Relaxed structures: PbTiO3/K0.5Ag0.5Ta0.75Sb0.25O3 on K0.5Ag0.5Ta0.75Sb0.25O3(001)

Each layer is strained to the substrate's lattice, and an alloy is one ordered cell. In a superlattice, the layers' middles were held while the interfaces relaxed.

Bulk PbTiO3, strained in its (001) plane, started from a⁻a⁻c⁻ tilts (PbTiO3), relaxed in r2SCAN:
{"group": "C2/c", "cell": {"a": 9.624, "b": 5.59, "c": 5.59, "beta": 125.51}, "sites": [["O", "4e", 0, 0.2269, 0.75], ["O", "8f", 0.2379, 0.4998, 0.2381], ["Pb", "4e", 0, 0.2514, 0.25], ["Ti", "4c", 0.25, 0.25, 0]]}

A superlattice of the two layers (6 Ag, 5 K, 72 O, 13 Pb, 3 Sb, 8 Ta and 13 Ti atoms), relaxed in r2SCAN:
120
Lattice="5.59 0 0 0 5.59 0 0.0027 0.0002 47.2926" pbc="T T T"
O 4.206 1.419 0.029
O 4.194 4.185 0.024
Ta 0 0.002 0.052
Ti 2.802 2.797 0.088
Ag 0.011 2.795 1.928
K 2.797 0.001 1.968
O 2.697 2.797 1.986
O 0.059 5.589 1.996
O 4.188 1.396 3.928
O 4.195 4.188 3.928
Ta 0 0 3.991
O 1.39 1.403 4.018
Sb 2.791 2.796 3.964
O 1.398 4.196 4.018
K 2.797 0.001 5.958
O 5.554 0 5.958
O 2.85 2.796 5.95
Ag 5.588 2.795 5.956
Ta 0.001 0 7.939
O 1.401 1.395 7.918
Ta 2.796 2.795 7.939
O 1.401 4.194 7.919
O 4.191 1.396 7.959
O 4.191 4.195 7.96
O 0.025 0.001 9.924
K 2.796 0 9.922
Ag 0.002 2.795 9.916
O 2.759 2.795 9.926
Ta 0.001 0 11.908
O 1.395 1.406 11.931
O 4.189 1.396 11.886
Sb 2.796 2.795 11.908
O 1.404 4.195 11.93
O 4.198 4.185 11.886
K 2.797 0 13.894
Ag 0.001 2.795 13.901
O 2.834 2.796 13.891
O 5.568 5.589 13.893
O 1.395 1.402 15.814
Ta 0.006 0.002 15.882
O 4.181 1.389 15.904
Ta 2.791 2.789 15.877
O 1.409 4.204 15.853
O 4.201 4.183 15.937
K 2.802 5.578 17.845
O 0.079 0.068 17.863
Ag 0.01 2.782 17.852
O 2.672 2.755 17.869
O 4.328 4.064 19.673
O 4.082 1.271 19.82
Sb 2.81 2.794 19.847
O 1.54 4.318 19.906
Ta 0.002 5.583 19.855
O 1.307 1.5 19.991
O 2.984 2.868 21.807
O 5.47 5.503 21.819
Ag 5.582 2.8 21.966
Pb 2.799 5.585 22.018
O 1.362 1.43 23.664
O 1.443 4.245 23.749
Ti 0.003 0.001 23.789
Ti 2.789 2.797 23.794
O 4.134 1.345 23.868
O 4.193 4.191 23.93
O 0.12 0.036 25.747
O 2.669 2.761 25.732
Pb 5.582 2.794 25.714
Pb 2.818 5.58 25.764
O 4.203 1.408 27.626
O 4.185 4.199 27.595
Ti 0.003 0.003 27.702
Ti 2.797 2.789 27.71
O 1.409 1.389 27.816
O 1.39 4.181 27.783
Pb 0.012 2.798 29.655
O 2.926 2.806 29.661
Pb 2.789 5.586 29.669
O 5.462 5.578 29.663
O 1.396 1.401 31.527
O 1.404 4.196 31.527
Ti 0.003 0 31.624
Ti 2.798 2.795 31.624
O 4.191 1.394 31.722
O 4.199 4.189 31.722
Pb 2.807 0.001 33.583
O 2.666 2.794 33.583
Pb 5.583 2.796 33.583
O 0.135 5.589 33.583
O 4.191 1.394 35.444
O 4.199 4.189 35.444
Ti 0.003 0 35.542
Ti 2.798 2.795 35.542
O 1.396 1.401 35.639
O 1.404 4.196 35.639
Pb 2.788 0 37.5
O 5.461 0.001 37.5
Pb 0.012 2.795 37.5
O 2.93 2.796 37.5
Ti 5.591 0 39.442
O 1.415 1.379 39.367
O 1.382 4.179 39.366
O 4.215 1.413 39.548
Ti 2.801 2.795 39.475
O 4.181 4.212 39.546
O 0.12 0 41.415
Pb 2.808 0.002 41.405
Pb 0.004 2.797 41.408
O 2.682 2.797 41.407
Ti 0.006 0.002 43.341
O 4.193 1.39 43.293
O 4.209 4.187 43.295
O 1.396 1.404 43.446
Ti 2.796 2.796 43.415
O 1.412 4.206 43.448
Pb 2.787 0.003 45.291
O 5.501 0.003 45.323
O 2.9 2.794 45.327
Pb 5.582 2.797 45.313
O 1.425 1.392 47.196
O 1.415 4.191 47.196
